Relaxed crystal structures

RhHgTl3 (Pm-3m), relaxed in r2SCAN+rVV10:
{"group": "Pm-3m", "cell": {"a": 5.222}, "sites": [["Rh", "1a", 0, 0, 0], ["Hg", "1b", 0.5, 0.5, 0.5], ["Tl", "3d", 0.5, 0, 0]]}

RhHgTl3 (C2/m), relaxed in r2SCAN+rVV10:
{"group": "C2/m", "cell": {"a": 9.033, "b": 9.371, "c": 6.014, "beta": 68.52}, "sites": [["Rh", "4g", 0, 0.2523, 0], ["Hg", "4i", 0.0066, 0, 0.2531], ["Tl", "4i", 0.3577, 0, 0.2582], ["Tl", "8j", 0.6833, 0.1835, 0.2733]]}
